Relaxed structures from a DFT study of (3-aminopropyl)triethoxysilane adsorbed on TiN(111), with a full layer of O in the places of the next N, and H on one O in three

They can include metastable forms and reference structures, such as a clean host or a free molecule. Learned potentials proposed many of the starting structures, and made any amorphous part.

A slab (C9H30N64O45SiTi84), relaxed in r2SCAN+rVV10 with the first 84 atoms held:
233
Lattice="13.6884 0 0 -6.8442 11.8545 0 0 0 34" pbc="T T F"
O 4.563 0 5
O 1.629 0.565 5
O 12.385 1.129 5
O 9.452 1.694 5
O 6.518 2.258 5
O 3.585 2.822 5
O 0.652 3.387 5
O -2.281 3.951 5
O 8.474 4.516 5
O 5.541 5.08 5
O 2.607 5.645 5
O -0.326 6.21 5
O -3.259 6.774 5
O 7.496 7.338 5
O 4.563 7.903 5
O 1.63 8.467 5
O -1.304 9.032 5
O -4.237 9.597 5
O 6.518 10.161 5
O 3.585 10.726 5
O 0.652 11.29 5
Ti 9.126 0 5.95
Ti 6.192 0.565 5.95
Ti 3.259 1.129 5.95
Ti 0.326 1.694 5.95
Ti 11.081 2.258 5.95
Ti 8.148 2.822 5.95
Ti 5.215 3.387 5.95
Ti 2.281 3.951 5.95
Ti -0.652 4.516 5.95
Ti 10.103 5.08 5.95
Ti 7.17 5.645 5.95
Ti 4.237 6.21 5.95
Ti 1.304 6.774 5.95
Ti -1.63 7.338 5.95
Ti -4.563 7.903 5.95
Ti 6.192 8.467 5.95
Ti 3.259 9.032 5.95
Ti 0.326 9.597 5.95
Ti -2.607 10.161 5.95
Ti -5.541 10.726 5.95
Ti 5.215 11.29 5.95
N 0 0 7.17
N 10.755 0.565 7.17
N 7.822 1.129 7.17
N 4.889 1.694 7.17
N 1.956 2.258 7.17
N -0.978 2.822 7.17
N 9.777 3.387 7.17
N 6.844 3.951 7.17
N 3.911 4.516 7.17
N 0.978 5.08 7.17
N -1.956 5.645 7.17
N 8.8 6.21 7.17
N 5.867 6.774 7.17
N 2.933 7.338 7.17
N 0 7.903 7.17
N -2.933 8.467 7.17
N 7.822 9.032 7.17
N 4.889 9.597 7.17
N 1.956 10.161 7.17
N -0.978 10.726 7.17
N -3.911 11.29 7.17
Ti 4.563 0 8.389
Ti 1.629 0.565 8.389
Ti 12.385 1.129 8.389
Ti 9.452 1.694 8.389
Ti 6.518 2.258 8.389
Ti 3.585 2.822 8.389
Ti 0.652 3.387 8.389
Ti -2.281 3.951 8.389
Ti 8.474 4.516 8.389
Ti 5.541 5.08 8.389
Ti 2.607 5.645 8.389
Ti -0.326 6.21 8.389
Ti -3.259 6.774 8.389
Ti 7.496 7.338 8.389
Ti 4.563 7.903 8.389
Ti 1.63 8.467 8.389
Ti -1.304 9.032 8.389
Ti -4.237 9.597 8.389
Ti 6.518 10.161 8.389
Ti 3.585 10.726 8.389
Ti 0.652 11.29 8.389
N 6.2 0.564 9.614
N 3.262 1.126 9.615
N 0.323 1.696 9.614
N 11.085 2.258 9.611
N 8.15 2.818 9.616
N 5.214 3.386 9.61
N 2.286 3.949 9.61
N -0.648 4.511 9.614
N 10.104 5.081 9.613
N 7.177 5.645 9.612
N 4.238 6.207 9.608
N 1.303 6.776 9.614
N -1.622 7.339 9.613
N -4.56 7.899 9.611
N 6.192 8.471 9.611
N 3.267 9.034 9.612
N 0.328 9.592 9.613
N -2.609 10.163 9.613
N -5.534 10.725 9.614
N 5.217 11.288 9.613
N 2.283 11.853 9.612
Ti 0.008 -0.001 10.836
Ti 10.76 0.566 10.838
Ti 7.836 1.12 10.845
Ti 4.902 1.686 10.831
Ti 1.952 2.253 10.832
Ti -0.981 2.818 10.848
Ti 9.786 3.384 10.839
Ti 6.849 3.947 10.832
Ti 3.914 4.514 10.848
Ti 0.982 5.076 10.835
Ti -1.949 5.643 10.835
Ti 5.871 6.778 10.825
Ti 2.94 7.345 10.832
Ti -2.927 8.465 10.833
Ti 7.827 9.028 10.837
Ti 1.959 10.157 10.839
Ti -0.975 10.724 10.839
Ti 8.803 6.207 10.856
Ti 0.007 7.899 10.857
Ti 4.896 9.595 10.851
Ti -3.905 11.292 10.855
N 5.544 5.066 12.05
N 1.642 0.553 12.069
N 12.394 1.142 12.069
N 9.441 1.689 12.07
N 6.52 2.257 12.073
N 3.59 2.829 12.062
N 0.659 3.387 12.076
N -2.264 3.941 12.071
N 8.48 4.523 12.065
N 2.607 5.63 12.051
N -0.318 6.218 12.07
N -3.266 6.768 12.064
N 7.507 7.33 12.062
N 4.567 7.91 12.065
N 1.623 8.461 12.069
N -1.29 9.022 12.069
N -4.229 9.605 12.069
N 6.508 10.155 12.066
N 3.598 10.713 12.069
N 0.657 11.305 12.07
N -2.29 11.848 12.069
Ti 6.115 0.541 13.25
Ti 3.277 1.204 13.245
Ti 0.395 1.643 13.245
Ti 8.158 2.903 13.247
Ti -0.626 4.592 13.249
Ti 10.162 5.029 13.247
Ti 7.107 5.625 13.239
Ti 4.242 6.221 13.201
Ti 1.374 6.721 13.244
Ti -1.707 7.31 13.245
Ti 6.25 8.406 13.235
Ti 3.187 8.993 13.25
Ti 0.349 9.677 13.249
Ti -2.542 10.105 13.25
Ti -5.617 10.696 13.247
Ti 5.234 11.371 13.244
Ti 2.347 11.799 13.249
Ti 11.005 2.231 13.253
Ti 5.222 3.378 13.302
Ti 2.272 3.944 13.31
Ti -4.546 7.971 13.25
O 10.763 0.559 14.275
O 4.9 1.695 14.272
O 1.961 2.257 14.274
O 9.78 3.387 14.277
O 6.841 3.951 14.274
O 3.917 4.51 14.291
O 0.993 5.077 14.283
O -1.946 5.644 14.274
O 5.868 6.764 14.312
O 2.95 7.326 14.304
O -2.927 8.46 14.281
O 7.824 9.022 14.266
O 1.967 10.153 14.277
O -0.971 10.724 14.273
O -6.836 11.849 14.277
O 7.827 1.126 14.382
O -0.973 2.819 14.385
O 8.804 6.205 14.357
O 0.004 7.9 14.381
O 4.897 9.596 14.386
O -3.908 11.284 14.384
H 7.829 1.12 15.343
H -0.962 2.807 15.347
H 8.835 6.227 15.345
H -0.008 7.914 15.342
H 4.895 9.663 15.345
H -3.903 11.289 15.346
H 4.03 5.202 15.801
H 5.103 6.414 15.935
H 3.514 6.716 16.166
H 6.696 4.9 16.338
H 6.868 8.103 16.281
N 4.252 6.041 16.406
H -2.784 6.939 16.408
H 10.78 4.436 16.465
H 7.605 10.459 16.595
O 9.044 6.358 16.988
H -4.836 9.301 17.08
C -3.226 6.404 17.251
C 6.843 8.575 17.269
C 7.862 9.689 17.327
C 6.77 4.812 17.428
C -2.663 5.006 17.363
H 5.834 8.974 17.439
H -1.574 5.053 17.45
H 4.939 3.684 17.621
H 7.367 3.902 17.562
C 4.417 5.744 17.848
C 5.386 4.589 18.048
Si 7.832 6.176 18.087
H 10.623 4.493 18.239
H 3.433 5.492 18.245
H -3.051 6.984 18.163
H 4.774 6.65 18.338
O 7.071 7.607 18.304
H -5.804 10.135 18.324
H 5.472 4.418 19.125
O 8.394 5.741 19.552
H 9.08 7.628 20.101
C 8.856 6.654 20.549
H 9.787 6.246 20.951
H 6.906 7.242 21.229
C 7.82 6.811 21.639
H 7.583 5.842 22.081
H 8.19 7.47 22.427

A slab (C9H30N64O45SiTi84), relaxed in r2SCAN+rVV10 with the first 84 atoms held:
233
Lattice="13.6884 0 0 -6.8442 11.8545 0 0 0 34" pbc="T T F"
O 4.563 0 5
O 1.629 0.565 5
O 12.385 1.129 5
O 9.452 1.694 5
O 6.518 2.258 5
O 3.585 2.822 5
O 0.652 3.387 5
O -2.281 3.951 5
O 8.474 4.516 5
O 5.541 5.08 5
O 2.607 5.645 5
O -0.326 6.21 5
O -3.259 6.774 5
O 7.496 7.338 5
O 4.563 7.903 5
O 1.63 8.467 5
O -1.304 9.032 5
O -4.237 9.597 5
O 6.518 10.161 5
O 3.585 10.726 5
O 0.652 11.29 5
Ti 9.126 0 5.95
Ti 6.192 0.565 5.95
Ti 3.259 1.129 5.95
Ti 0.326 1.694 5.95
Ti 11.081 2.258 5.95
Ti 8.148 2.822 5.95
Ti 5.215 3.387 5.95
Ti 2.281 3.951 5.95
Ti -0.652 4.516 5.95
Ti 10.103 5.08 5.95
Ti 7.17 5.645 5.95
Ti 4.237 6.21 5.95
Ti 1.304 6.774 5.95
Ti -1.63 7.338 5.95
Ti -4.563 7.903 5.95
Ti 6.192 8.467 5.95
Ti 3.259 9.032 5.95
Ti 0.326 9.597 5.95
Ti -2.607 10.161 5.95
Ti -5.541 10.726 5.95
Ti 5.215 11.29 5.95
N 0 0 7.17
N 10.755 0.565 7.17
N 7.822 1.129 7.17
N 4.889 1.694 7.17
N 1.956 2.258 7.17
N -0.978 2.822 7.17
N 9.777 3.387 7.17
N 6.844 3.951 7.17
N 3.911 4.516 7.17
N 0.978 5.08 7.17
N -1.956 5.645 7.17
N 8.8 6.21 7.17
N 5.867 6.774 7.17
N 2.933 7.338 7.17
N 0 7.903 7.17
N -2.933 8.467 7.17
N 7.822 9.032 7.17
N 4.889 9.597 7.17
N 1.956 10.161 7.17
N -0.978 10.726 7.17
N -3.911 11.29 7.17
Ti 4.563 0 8.389
Ti 1.629 0.565 8.389
Ti 12.385 1.129 8.389
Ti 9.452 1.694 8.389
Ti 6.518 2.258 8.389
Ti 3.585 2.822 8.389
Ti 0.652 3.387 8.389
Ti -2.281 3.951 8.389
Ti 8.474 4.516 8.389
Ti 5.541 5.08 8.389
Ti 2.607 5.645 8.389
Ti -0.326 6.21 8.389
Ti -3.259 6.774 8.389
Ti 7.496 7.338 8.389
Ti 4.563 7.903 8.389
Ti 1.63 8.467 8.389
Ti -1.304 9.032 8.389
Ti -4.237 9.597 8.389
Ti 6.518 10.161 8.389
Ti 3.585 10.726 8.389
Ti 0.652 11.29 8.389
N 6.2 0.564 9.614
N 3.262 1.127 9.615
N 0.324 1.696 9.614
N 11.084 2.259 9.611
N 8.15 2.818 9.616
N 5.214 3.387 9.61
N 2.286 3.95 9.61
N -0.649 4.511 9.615
N 10.104 5.081 9.613
N 7.177 5.645 9.613
N 4.238 6.207 9.608
N 1.302 6.776 9.614
N -1.622 7.339 9.613
N -4.56 7.899 9.611
N 6.192 8.471 9.611
N 3.266 9.034 9.612
N 0.327 9.592 9.613
N -2.609 10.163 9.613
N -5.534 10.725 9.614
N 5.217 11.288 9.613
N 2.283 11.853 9.612
Ti 0.008 0 10.836
Ti 10.76 0.566 10.837
Ti 7.836 1.121 10.844
Ti 4.902 1.687 10.831
Ti 1.952 2.254 10.832
Ti -0.982 2.818 10.847
Ti 9.785 3.384 10.84
Ti 6.849 3.948 10.833
Ti 3.915 4.515 10.849
Ti 0.982 5.076 10.835
Ti -1.95 5.643 10.835
Ti 5.872 6.778 10.826
Ti 2.94 7.345 10.831
Ti -2.927 8.466 10.832
Ti 7.827 9.028 10.837
Ti 4.895 9.595 10.85
Ti 1.959 10.157 10.838
Ti -0.975 10.725 10.839
Ti 8.803 6.207 10.857
Ti 0.007 7.899 10.857
Ti -3.905 11.293 10.854
N 1.642 0.554 12.068
N 12.394 1.143 12.069
N 9.441 1.689 12.07
N 6.52 2.258 12.074
N 3.59 2.83 12.062
N 0.659 3.387 12.076
N -2.264 3.942 12.072
N 8.48 4.524 12.067
N 5.545 5.067 12.051
N 2.607 5.63 12.051
N -0.319 6.218 12.07
N -3.266 6.767 12.065
N 7.507 7.329 12.062
N 4.568 7.91 12.064
N 1.622 8.462 12.069
N -1.29 9.022 12.069
N -4.229 9.606 12.068
N 6.508 10.155 12.065
N 3.598 10.713 12.068
N 0.657 11.305 12.069
N -2.29 11.849 12.068
Ti 6.115 0.542 13.249
Ti 3.278 1.205 13.244
Ti 0.395 1.644 13.245
Ti 8.157 2.903 13.248
Ti -0.626 4.592 13.248
Ti 7.108 5.625 13.243
Ti 4.241 6.221 13.2
Ti 1.374 6.722 13.244
Ti -1.706 7.309 13.245
Ti -4.548 7.97 13.246
Ti 6.251 8.407 13.235
Ti 3.187 8.994 13.248
Ti 0.349 9.678 13.249
Ti -2.542 10.107 13.248
Ti -5.617 10.696 13.246
Ti 5.234 11.371 13.243
Ti 2.347 11.8 13.248
Ti 11.005 2.231 13.253
Ti 5.222 3.38 13.305
Ti 2.273 3.945 13.311
Ti 10.163 5.028 13.253
O 10.763 0.558 14.275
O 4.9 1.695 14.272
O 1.961 2.257 14.273
O 9.78 3.386 14.274
O 6.84 3.951 14.277
O 3.917 4.512 14.292
O 0.993 5.078 14.283
O -1.947 5.645 14.275
O 5.868 6.767 14.313
O 2.949 7.328 14.303
O -2.928 8.464 14.277
O 7.825 9.023 14.267
O 1.967 10.154 14.276
O -0.972 10.725 14.273
O -6.837 11.85 14.276
O 7.827 1.125 14.382
O -0.972 2.819 14.384
O 8.809 6.206 14.362
O 0.003 7.9 14.381
O 4.896 9.597 14.385
O -3.909 11.286 14.384
H 7.83 1.119 15.344
H -0.964 2.804 15.346
H 8.863 6.245 15.347
H -0.01 7.906 15.342
H 4.886 9.667 15.344
H -3.909 11.296 15.345
H 4.035 5.214 15.822
H 5.096 6.44 15.908
H 3.507 6.73 16.15
H 6.734 5.02 16.345
H 6.828 8.195 16.277
N 4.253 6.069 16.4
H -3.024 7.612 16.427
H 7.421 10.598 16.532
H -2.282 5.259 16.712
O 9.055 6.491 16.997
H -4.955 9.534 17.055
C -3.328 7.031 17.301
C 6.774 8.686 17.255
C 7.718 9.865 17.286
C 6.815 4.94 17.436
H 5.741 9.023 17.42
H 7.434 4.046 17.576
C -2.357 5.909 17.585
H 5.016 3.767 17.662
C 4.44 5.816 17.848
H -1.364 6.318 17.789
C 5.441 4.692 18.068
Si 7.841 6.331 18.096
H -3.412 7.714 18.154
H 3.468 5.552 18.264
H 4.78 6.745 18.309
O 7.068 7.758 18.308
H 7.709 10.337 18.27
H -2.678 5.328 18.451
H 5.538 4.546 19.148
O 8.391 5.927 19.574
H 8.839 7.859 20.201
C 8.759 6.844 20.605
H 9.747 6.543 20.966
H 6.77 7.144 21.358
C 7.742 6.81 21.723
H 7.64 5.797 22.115
H 8.049 7.468 22.538

A slab (C9H30N64O45SiTi84), relaxed in r2SCAN+rVV10 with the first 84 atoms held:
233
Lattice="13.6884 0 0 -6.8442 11.8545 0 0 0 34" pbc="T T F"
O 4.563 0 5
O 1.629 0.565 5
O 12.385 1.129 5
O 9.452 1.694 5
O 6.518 2.258 5
O 3.585 2.822 5
O 0.652 3.387 5
O -2.281 3.951 5
O 8.474 4.516 5
O 5.541 5.08 5
O 2.607 5.645 5
O -0.326 6.21 5
O -3.259 6.774 5
O 7.496 7.338 5
O 4.563 7.903 5
O 1.63 8.467 5
O -1.304 9.032 5
O -4.237 9.597 5
O 6.518 10.161 5
O 3.585 10.726 5
O 0.652 11.29 5
Ti 9.126 0 5.95
Ti 6.192 0.565 5.95
Ti 3.259 1.129 5.95
Ti 0.326 1.694 5.95
Ti 11.081 2.258 5.95
Ti 8.148 2.822 5.95
Ti 5.215 3.387 5.95
Ti 2.281 3.951 5.95
Ti -0.652 4.516 5.95
Ti 10.103 5.08 5.95
Ti 7.17 5.645 5.95
Ti 4.237 6.21 5.95
Ti 1.304 6.774 5.95
Ti -1.63 7.338 5.95
Ti -4.563 7.903 5.95
Ti 6.192 8.467 5.95
Ti 3.259 9.032 5.95
Ti 0.326 9.597 5.95
Ti -2.607 10.161 5.95
Ti -5.541 10.726 5.95
Ti 5.215 11.29 5.95
N 0 0 7.17
N 10.755 0.565 7.17
N 7.822 1.129 7.17
N 4.889 1.694 7.17
N 1.956 2.258 7.17
N -0.978 2.822 7.17
N 9.777 3.387 7.17
N 6.844 3.951 7.17
N 3.911 4.516 7.17
N 0.978 5.08 7.17
N -1.956 5.645 7.17
N 8.8 6.21 7.17
N 5.867 6.774 7.17
N 2.933 7.338 7.17
N 0 7.903 7.17
N -2.933 8.467 7.17
N 7.822 9.032 7.17
N 4.889 9.597 7.17
N 1.956 10.161 7.17
N -0.978 10.726 7.17
N -3.911 11.29 7.17
Ti 4.563 0 8.389
Ti 1.629 0.565 8.389
Ti 12.385 1.129 8.389
Ti 9.452 1.694 8.389
Ti 6.518 2.258 8.389
Ti 3.585 2.822 8.389
Ti 0.652 3.387 8.389
Ti -2.281 3.951 8.389
Ti 8.474 4.516 8.389
Ti 5.541 5.08 8.389
Ti 2.607 5.645 8.389
Ti -0.326 6.21 8.389
Ti -3.259 6.774 8.389
Ti 7.496 7.338 8.389
Ti 4.563 7.903 8.389
Ti 1.63 8.467 8.389
Ti -1.304 9.032 8.389
Ti -4.237 9.597 8.389
Ti 6.518 10.161 8.389
Ti 3.585 10.726 8.389
Ti 0.652 11.29 8.389
N 9.124 0.003 9.613
N 6.201 0.566 9.613
N 3.261 1.124 9.613
N 0.323 1.695 9.612
N 11.086 2.257 9.614
N 8.15 2.821 9.612
N 5.216 3.386 9.612
N 2.289 3.95 9.611
N -0.65 4.512 9.613
N 10.102 5.084 9.615
N 7.172 5.645 9.613
N 4.24 6.204 9.613
N 1.304 6.774 9.609
N -1.624 7.338 9.611
N -4.56 7.898 9.614
N 6.192 8.468 9.614
N 3.267 9.032 9.613
N 0.328 9.595 9.609
N -2.608 10.162 9.614
N -5.534 10.725 9.613
N 5.217 11.286 9.612
Ti 10.758 0.56 10.839
Ti 7.831 1.132 10.849
Ti 4.894 1.689 10.834
Ti 1.956 2.255 10.834
Ti 9.784 3.388 10.837
Ti 6.85 3.949 10.838
Ti 3.92 4.511 10.847
Ti 0.989 5.072 10.829
Ti -1.955 5.644 10.834
Ti 8.792 6.205 10.846
Ti 5.87 6.772 10.844
Ti 2.945 7.333 10.829
Ti 0.005 7.903 10.848
Ti -2.93 8.461 10.835
Ti 7.828 9.03 10.836
Ti 1.963 10.165 10.827
Ti -0.97 10.731 10.834
Ti -6.838 11.85 10.835
Ti -0.976 2.822 10.853
Ti 4.89 9.596 10.857
Ti -3.904 11.286 10.854
N 1.628 8.465 12.048
N 1.641 0.552 12.067
N 12.391 1.141 12.069
N 9.44 1.687 12.07
N 6.529 2.247 12.069
N 3.592 2.833 12.062
N 0.642 3.38 12.063
N -2.269 3.94 12.069
N 8.482 4.529 12.069
N 5.527 5.075 12.072
N 2.616 5.643 12.066
N -0.329 6.216 12.056
N -3.251 6.774 12.076
N 7.514 7.328 12.069
N 4.569 7.905 12.07
N -1.298 9.018 12.058
N -4.231 9.606 12.071
N 6.51 10.154 12.068
N 3.597 10.719 12.066
N 0.658 11.291 12.07
N -2.288 11.847 12.065
Ti 6.118 0.531 13.248
Ti 3.278 1.204 13.237
Ti 0.394 1.64 13.246
Ti 8.165 2.904 13.248
Ti 2.214 3.932 13.238
Ti -0.632 4.591 13.243
Ti 10.174 5.033 13.244
Ti 7.096 5.617 13.247
Ti 1.313 6.752 13.248
Ti -4.538 7.978 13.249
Ti 6.26 8.41 13.244
Ti 3.192 9.005 13.223
Ti -2.539 10.107 13.246
Ti 5.233 11.372 13.245
Ti 2.34 11.789 13.246
Ti 10.999 2.228 13.252
Ti 5.274 3.34 13.254
Ti 4.238 6.281 13.266
Ti -1.631 7.336 13.319
Ti 0.318 9.616 13.254
Ti -5.618 10.695 13.254
O 10.758 0.557 14.276
O 4.897 1.687 14.271
O 1.964 2.258 14.269
O 9.785 3.388 14.274
O 6.848 3.948 14.278
O 0.99 5.078 14.268
O -1.945 5.644 14.276
O 5.868 6.773 14.275
O 2.921 7.344 14.287
O 0.015 7.898 14.295
O -2.923 8.461 14.275
O 7.83 9.026 14.276
O 1.96 10.149 14.306
O -0.964 10.722 14.276
O -6.837 11.853 14.276
O 7.826 1.129 14.38
O -0.974 2.82 14.382
O 3.905 4.496 14.388
O 8.805 6.205 14.384
O 4.897 9.596 14.382
O -3.904 11.288 14.38
H 7.821 1.155 15.341
H -1 2.82 15.343
H 8.818 6.194 15.345
H 4.944 9.644 15.341
H -3.892 11.287 15.342
H 3.791 4.382 15.352
H 0.738 8.178 15.726
H 1.785 9.383 16.069
H 2.294 7.821 16.167
H 5.883 5.215 16.345
H 3.986 1.589 16.36
H 0.877 5.814 16.37
N 1.509 8.448 16.403
H 1.752 2.667 16.563
H 5.316 7.601 16.616
O 3.212 4.016 17.105
O 3.658 6.597 17.21
C 3.47 1.627 17.322
C 2.501 2.783 17.35
C 5.948 5.69 17.324
C 5.044 6.899 17.408
H 2.923 0.692 17.474
C 0.972 5.806 17.464
H 6.983 6.013 17.473
H -0.669 7.188 17.659
H 0.382 4.937 17.778
Si 2.739 5.41 17.843
C 1.122 8.346 17.827
H 4.215 1.716 18.116
H 5.715 4.951 18.093
C 0.337 7.064 18.073
H 0.52 9.22 18.078
H 1.996 2.845 18.323
H 5.149 7.401 18.378
H 2.039 8.372 18.419
H 0.226 6.95 19.155
H 4.324 3.765 19.508
O 2.896 5.269 19.464
C 3.791 4.434 20.192
H 5.395 5.869 20.335
H 3.187 3.811 20.859
C 4.767 5.267 20.993
H 5.415 4.622 21.59
H 4.231 5.937 21.666

A slab (C9H30N64O45SiTi84), relaxed in r2SCAN+rVV10 with the first 84 atoms held:
233
Lattice="13.6884 0 0 -6.8442 11.8545 0 0 0 34" pbc="T T F"
O 4.563 0 5
O 1.629 0.565 5
O 12.385 1.129 5
O 9.452 1.694 5
O 6.518 2.258 5
O 3.585 2.822 5
O 0.652 3.387 5
O -2.281 3.951 5
O 8.474 4.516 5
O 5.541 5.08 5
O 2.607 5.645 5
O -0.326 6.21 5
O -3.259 6.774 5
O 7.496 7.338 5
O 4.563 7.903 5
O 1.63 8.467 5
O -1.304 9.032 5
O -4.237 9.597 5
O 6.518 10.161 5
O 3.585 10.726 5
O 0.652 11.29 5
Ti 9.126 0 5.95
Ti 6.192 0.565 5.95
Ti 3.259 1.129 5.95
Ti 0.326 1.694 5.95
Ti 11.081 2.258 5.95
Ti 8.148 2.822 5.95
Ti 5.215 3.387 5.95
Ti 2.281 3.951 5.95
Ti -0.652 4.516 5.95
Ti 10.103 5.08 5.95
Ti 7.17 5.645 5.95
Ti 4.237 6.21 5.95
Ti 1.304 6.774 5.95
Ti -1.63 7.338 5.95
Ti -4.563 7.903 5.95
Ti 6.192 8.467 5.95
Ti 3.259 9.032 5.95
Ti 0.326 9.597 5.95
Ti -2.607 10.161 5.95
Ti -5.541 10.726 5.95
Ti 5.215 11.29 5.95
N 0 0 7.17
N 10.755 0.565 7.17
N 7.822 1.129 7.17
N 4.889 1.694 7.17
N 1.956 2.258 7.17
N -0.978 2.822 7.17
N 9.777 3.387 7.17
N 6.844 3.951 7.17
N 3.911 4.516 7.17
N 0.978 5.08 7.17
N -1.956 5.645 7.17
N 8.8 6.21 7.17
N 5.867 6.774 7.17
N 2.933 7.338 7.17
N 0 7.903 7.17
N -2.933 8.467 7.17
N 7.822 9.032 7.17
N 4.889 9.597 7.17
N 1.956 10.161 7.17
N -0.978 10.726 7.17
N -3.911 11.29 7.17
Ti 4.563 0 8.389
Ti 1.629 0.565 8.389
Ti 12.385 1.129 8.389
Ti 9.452 1.694 8.389
Ti 6.518 2.258 8.389
Ti 3.585 2.822 8.389
Ti 0.652 3.387 8.389
Ti -2.281 3.951 8.389
Ti 8.474 4.516 8.389
Ti 5.541 5.08 8.389
Ti 2.607 5.645 8.389
Ti -0.326 6.21 8.389
Ti -3.259 6.774 8.389
Ti 7.496 7.338 8.389
Ti 4.563 7.903 8.389
Ti 1.63 8.467 8.389
Ti -1.304 9.032 8.389
Ti -4.237 9.597 8.389
Ti 6.518 10.161 8.389
Ti 3.585 10.726 8.389
Ti 0.652 11.29 8.389
N 9.125 0.004 9.613
N 6.201 0.565 9.614
N 3.261 1.125 9.612
N 0.325 1.695 9.612
N 11.088 2.258 9.615
N 8.151 2.821 9.612
N 5.216 3.382 9.611
N 2.287 3.953 9.615
N -0.65 4.513 9.614
N 10.101 5.082 9.612
N 7.175 5.645 9.611
N 4.238 6.204 9.614
N 1.304 6.775 9.61
N -1.625 7.337 9.61
N -4.562 7.899 9.612
N 6.193 8.47 9.614
N 3.265 9.033 9.615
N 0.329 9.595 9.609
N -2.608 10.162 9.613
N -5.533 10.726 9.613
N 5.216 11.285 9.613
Ti 10.76 0.561 10.837
Ti 7.83 1.132 10.849
Ti 4.893 1.687 10.843
Ti 1.959 2.257 10.834
Ti 9.784 3.385 10.837
Ti 6.846 3.953 10.834
Ti 3.928 4.503 10.839
Ti 0.986 5.078 10.833
Ti -1.961 5.642 10.834
Ti 5.868 6.77 10.835
Ti 2.941 7.333 10.832
Ti 0.004 7.904 10.85
Ti -2.935 8.463 10.829
Ti 7.83 9.032 10.839
Ti 1.96 10.168 10.832
Ti -0.972 10.73 10.829
Ti -6.84 11.851 10.834
Ti -0.969 2.823 10.853
Ti 8.802 6.209 10.851
Ti 4.893 9.594 10.857
Ti -3.902 11.286 10.858
N -1.295 9.028 12.049
N 1.644 0.553 12.068
N 12.392 1.139 12.069
N 9.441 1.685 12.068
N 6.532 2.245 12.07
N 3.591 2.838 12.068
N 0.643 3.381 12.067
N -2.27 3.944 12.069
N 8.484 4.525 12.064
N 5.528 5.074 12.066
N 2.608 5.646 12.072
N -0.31 6.212 12.056
N -3.258 6.774 12.071
N 7.512 7.33 12.065
N 4.569 7.913 12.069
N 1.629 8.454 12.058
N -4.235 9.601 12.068
N 6.509 10.155 12.07
N 3.599 10.715 12.07
N 0.654 11.289 12.073
N -2.286 11.852 12.065
Ti 3.282 1.212 13.246
Ti 0.396 1.639 13.246
Ti 11.005 2.235 13.243
Ti 8.166 2.903 13.245
Ti 5.283 3.333 13.249
Ti 2.205 3.929 13.243
Ti -0.637 4.594 13.248
Ti 7.109 5.618 13.236
Ti 4.249 6.286 13.243
Ti -1.63 7.313 13.247
Ti 6.26 8.409 13.245
Ti 3.183 9.004 13.249
Ti -2.55 10.12 13.209
Ti 2.345 11.794 13.248
Ti 6.121 0.522 13.251
Ti 10.166 5.042 13.256
Ti 1.3 6.777 13.327
Ti -4.537 7.966 13.255
Ti 0.345 9.601 13.264
Ti -5.619 10.693 13.25
Ti 5.233 11.371 13.253
O 10.758 0.564 14.278
O 4.899 1.686 14.276
O 1.963 2.258 14.271
O 9.784 3.389 14.273
O 6.854 3.951 14.28
O 0.989 5.082 14.272
O -1.951 5.647 14.284
O 5.87 6.767 14.264
O 2.938 7.329 14.273
O -0.001 7.902 14.279
O -2.913 8.466 14.315
O 7.831 9.026 14.28
O 1.956 10.159 14.275
O -0.966 10.707 14.314
O -6.836 11.852 14.275
O 7.829 1.129 14.384
O -0.964 2.817 14.371
O 3.915 4.512 14.383
O 8.799 6.206 14.371
O 4.895 9.59 14.383
O -3.908 11.29 14.38
H 7.83 1.14 15.345
H -0.961 2.805 15.333
H 3.882 4.501 15.343
H 4.891 9.586 15.345
H -3.959 11.338 15.339
H 8.712 6.186 15.352
H -2.113 8.691 15.671
H -0.949 9.8 15.924
H -0.638 8.217 16.238
H 6.485 5.528 16.266
N -1.342 8.948 16.364
H 11.015 2.023 16.476
H 6.641 8.02 16.49
H 9.007 3.485 16.637
H 11.456 3.731 16.711
H -2.519 6.493 16.807
O 8.311 6.077 17.007
C 10.992 2.859 17.181
C 6.874 6.008 17.163
H 5.221 7.367 17.323
C 6.313 7.401 17.327
H -3.863 8.557 17.285
C 9.557 3.179 17.533
C -1.854 9.127 17.743
C -2.815 6.746 17.834
H -2.113 10.181 17.86
H 9.063 2.302 17.962
H 6.635 5.372 18.024
C -3.073 8.253 17.982
H 11.557 2.592 18.076
Si 9.337 5.801 18.264
H 6.654 7.853 18.262
H -1.051 8.898 18.445
O 9.493 4.205 18.531
H -1.998 6.429 18.492
H -3.447 8.468 18.986
O 8.772 6.434 19.655
H 7.797 4.745 20.357
H 6.891 6.267 20.456
C 7.881 5.813 20.579
C 8.388 6.022 21.988
H 9.363 5.549 22.115
H 8.488 7.086 22.204
H 7.695 5.585 22.71
